Relaxed structures: Na2PtI6

A uniaxial stress strained Na2PtI6 along [11-20]. Positive strain is tensile. Indices refer to the conventional cell of the ordered crystal (R-3). The atoms and the rest of the lattice relaxed, so that the only stress is the imposed one.

Na2PtI6 (R-3), relaxed in rVV10:
{"group": "R-3", "cell": {"a": 7.628, "c": 18.752}, "sites": [["I", "18f", 0.0222, 0.6254, 0.7528], ["Na", "6c", 0, 0, 0.3108], ["Pt", "3a", 0, 0, 0]]}

Na2PtI6 (R-3), relaxed in HSE06+D3(BJ):
{"group": "R-3", "cell": {"a": 7.437, "c": 18.358}, "sites": [["I", "18f", 0.024, 0.6249, 0.752], ["Na", "6c", 0, 0, 0.3096], ["Pt", "3a", 0, 0, 0]]}

Na2PtI6 (R-3), -3% uniaxial strain along [11-20], relaxed in r2SCAN+D3(BJ):
{"group": "P-1", "cell": {"a": 7.336, "b": 7.566, "c": 7.649, "alpha": 91.64, "beta": 117.73, "gamma": 118.95}, "sites": [["I", "2i", 0.1028, 0.221, 0.751], ["I", "2i", 0.1256, 0.3503, 0.2529], ["I", "2i", 0.4767, 0.1213, 0.2484], ["Na", "2i", 0.367, 0.6813, 0.0598], ["Pt", "1a", 0, 0, 0]]}

Na2PtI6 (R-3), -3% uniaxial strain along [11-20], relaxed in rVV10:
{"group": "P-1", "cell": {"a": 7.4, "b": 7.6, "c": 7.634, "alpha": 91.73, "beta": 118.93, "gamma": 118.15}, "sites": [["I", "2i", 0.0999, 0.7435, 0.2231], ["I", "2i", 0.129, 0.2611, 0.3556], ["I", "2i", 0.4863, 0.2566, 0.1265], ["Na", "2i", 0.3713, 0.0664, 0.6839], ["Pt", "1a", 0, 0, 0]]}

Na2PtI6 (R-3), -3% uniaxial strain along [11-20], relaxed in HSE06+D3(BJ):
{"group": "P-1", "cell": {"a": 7.215, "b": 7.423, "c": 7.447, "alpha": 91.77, "beta": 118.92, "gamma": 118.05}, "sites": [["I", "2i", 0.099, 0.7457, 0.2218], ["I", "2i", 0.1271, 0.2592, 0.3525], ["I", "2i", 0.4829, 0.2543, 0.1261], ["Na", "2i", 0.3725, 0.0695, 0.6844], ["Pt", "1a", 0, 0, 0]]}

Na2PtI6 (R-3), -1.5% uniaxial strain along [11-20], relaxed in r2SCAN+D3(BJ):
{"group": "P-1", "cell": {"a": 7.45, "b": 7.564, "c": 7.675, "alpha": 90.8, "beta": 118.59, "gamma": 119.49}, "sites": [["I", "2i", 0.1019, 0.2221, 0.7504], ["I", "2i", 0.1268, 0.3506, 0.2514], ["I", "2i", 0.475, 0.1217, 0.2494], ["Na", "2i", 0.3704, 0.6841, 0.06], ["Pt", "1a", 0, 0, 0]]}

Na2PtI6 (R-3), -1.5% uniaxial strain along [11-20], relaxed in rVV10:
{"group": "P-1", "cell": {"a": 7.514, "b": 7.622, "c": 7.631, "alpha": 90.86, "beta": 119.48, "gamma": 119.05}, "sites": [["I", "2i", 0.0987, 0.7425, 0.2241], ["I", "2i", 0.1298, 0.2597, 0.3557], ["I", "2i", 0.4849, 0.2576, 0.1271], ["Na", "2i", 0.375, 0.0671, 0.6866], ["Pt", "1a", 0, 0, 0]]}

Na2PtI6 (R-3), -1.5% uniaxial strain along [11-20], relaxed in HSE06+D3(BJ):
{"group": "P-1", "cell": {"a": 7.326, "b": 7.442, "c": 7.449, "alpha": 90.86, "beta": 118.96, "gamma": 119.47}, "sites": [["I", "2i", 0.0978, 0.223, 0.7448], ["I", "2i", 0.1277, 0.3524, 0.2575], ["I", "2i", 0.4816, 0.1268, 0.2552], ["Na", "2i", 0.3768, 0.6875, 0.0705], ["Pt", "1a", 0, 0, 0]]}

Na2PtI6 (R-3), +1.5% uniaxial strain along [11-20], relaxed in r2SCAN+D3(BJ):
{"group": "P-1", "cell": {"a": 7.562, "b": 7.564, "c": 7.668, "alpha": 60.93, "beta": 60.54, "gamma": 60.99}, "sites": [["I", "2i", 0.1243, 0.3507, 0.749], ["I", "2i", 0.2222, 0.8802, 0.2493], ["I", "2i", 0.3489, 0.7795, 0.749], ["Na", "2i", 0.3127, 0.3158, 0.061], ["Pt", "1a", 0, 0, 0]]}

Na2PtI6 (R-3), +1.5% uniaxial strain along [11-20], relaxed in rVV10:
{"group": "P-1", "cell": {"a": 7.611, "b": 7.617, "c": 7.629, "alpha": 89.55, "beta": 60.42, "gamma": 60.11}, "sites": [["I", "2i", 0.095, 0.6459, 0.7772], ["I", "2i", 0.1298, 0.1297, 0.6443], ["I", "2i", 0.4816, 0.7758, 0.8748], ["Na", "2i", 0.3784, 0.6901, 0.3134], ["Pt", "1a", 0, 0, 0]]}

Na2PtI6 (R-3), +1.5% uniaxial strain along [11-20], relaxed in HSE06+D3(BJ):
{"group": "P-1", "cell": {"a": 7.435, "b": 7.437, "c": 7.445, "alpha": 60.54, "beta": 60.1, "gamma": 61.0}, "sites": [["I", "2i", 0.1295, 0.3523, 0.7431], ["I", "2i", 0.2233, 0.875, 0.2549], ["I", "2i", 0.3507, 0.7782, 0.7433], ["Na", "2i", 0.3085, 0.3124, 0.0725], ["Pt", "1a", 0, 0, 0]]}

Na2PtI6 (R-3), +3% uniaxial strain along [11-20], relaxed in r2SCAN+D3(BJ):
{"group": "P-1", "cell": {"a": 7.563, "b": 7.569, "c": 7.637, "alpha": 61.24, "beta": 60.5, "gamma": 61.96}, "sites": [["I", "2i", 0.1265, 0.3501, 0.7482], ["I", "2i", 0.2213, 0.8825, 0.2486], ["I", "2i", 0.3465, 0.782, 0.7486], ["Na", "2i", 0.3122, 0.318, 0.0617], ["Pt", "1a", 0, 0, 0]]}

Na2PtI6 (R-3), +3% uniaxial strain along [11-20], relaxed in rVV10:
{"group": "P-1", "cell": {"a": 7.577, "b": 7.59, "c": 7.633, "alpha": 89.08, "beta": 60.72, "gamma": 60.38}, "sites": [["I", "2i", 0.0927, 0.6479, 0.7793], ["I", "2i", 0.1287, 0.132, 0.6447], ["I", "2i", 0.48, 0.7768, 0.8771], ["Na", "2i", 0.3784, 0.691, 0.3157], ["Pt", "1a", 0, 0, 0]]}

Na2PtI6 (R-3), +3% uniaxial strain along [11-20], relaxed in HSE06+D3(BJ):
{"group": "P-1", "cell": {"a": 7.413, "b": 7.427, "c": 7.441, "alpha": 89.08, "beta": 60.87, "gamma": 60.12}, "sites": [["I", "2i", 0.0917, 0.6514, 0.7803], ["I", "2i", 0.1261, 0.1319, 0.6482], ["I", "2i", 0.4765, 0.7775, 0.8773], ["Na", "2i", 0.381, 0.6927, 0.3151], ["Pt", "1a", 0, 0, 0]]}

Na2PtI6 (R-3), +3% uniaxial strain along [11-20], other dimensions held, relaxed in r2SCAN+D3(BJ):
{"group": "P-1", "cell": {"a": 7.62, "b": 7.62, "c": 7.699, "alpha": 60.83, "beta": 60.83, "gamma": 61.48}, "sites": [["I", "2i", 0.1219, 0.3505, 0.7505], ["I", "2i", 0.2214, 0.8823, 0.2477], ["I", "2i", 0.3446, 0.7835, 0.7517], ["Na", "2i", 0.3139, 0.3173, 0.0581], ["Pt", "1a", 0, 0, 0]]}

Na2PtI6 (R-3), +3% uniaxial strain along [11-20], other dimensions held, relaxed in rVV10:
{"group": "P-1", "cell": {"a": 7.646, "b": 7.686, "c": 7.686, "alpha": 61.48, "beta": 60.33, "gamma": 60.33}, "sites": [["I", "2i", 0.256, 0.2236, 0.8763], ["I", "2i", 0.256, 0.6507, 0.2193], ["I", "2i", 0.2584, 0.8715, 0.6452], ["Na", "2i", 0.0667, 0.3103, 0.3147], ["Pt", "1a", 0, 0, 0]]}

Na2PtI6 (R-3), +3% uniaxial strain along [11-20], other dimensions held, relaxed in HSE06+D3(BJ):
{"group": "P-1", "cell": {"a": 7.48, "b": 7.494, "c": 7.494, "alpha": 61.48, "beta": 60.43, "gamma": 60.43}, "sites": [["I", "2i", 0.2533, 0.2226, 0.877], ["I", "2i", 0.2537, 0.6537, 0.218], ["I", "2i", 0.2557, 0.8725, 0.6481], ["Na", "2i", 0.0704, 0.309, 0.314], ["Pt", "1a", 0, 0, 0]]}
